Relaxed crystal structures

Sr4OCl6 (P63mc), relaxed in r2SCAN:
{"group": "P6_3mc", "cell": {"a": 9.493, "c": 7.224}, "sites": [["Sr", "2b", "1/3", "2/3", 0], ["Sr", "6c", 0.1968, 0.8032, 0.4303], ["O", "2b", "1/3", "2/3", 0.3259], ["Cl", "6c", 0.1407, 0.8593, 0.0395], ["Cl", "6c", 0.4665, 0.5335, 0.7187]]}
